Relaxed crystal structures

ZnGa2Te4 (I-4), relaxed in HSE06:
{"group": "I-4", "cell": {"a": 6.041, "c": 11.88}, "sites": [["Zn", "2a", 0, 0, 0], ["Ga", "2b", 0, 0, 0.5], ["Ga", "2c", 0, 0.5, 0.25], ["Te", "8g", 0.2349, 0.2597, 0.6328]]}

Ba2ZnSb2 (Ibam), relaxed in HSE06:
{"group": "Ibam", "cell": {"a": 7.243, "b": 14.225, "c": 7.012}, "sites": [["Ba", "8j", 0.2036, 0.3632, 0], ["Zn", "4a", 0, 0, 0.25], ["Sb", "8j", 0.2055, 0.1104, 0]]}

ZnIn2Te4 (I-4), relaxed in HSE06:
{"group": "I-4", "cell": {"a": 6.213, "c": 12.479}, "sites": [["Zn", "2a", 0, 0, 0], ["In", "2b", 0, 0, 0.5], ["In", "2c", 0, 0.5, 0.25], ["Te", "8g", 0.2194, 0.2624, 0.8689]]}
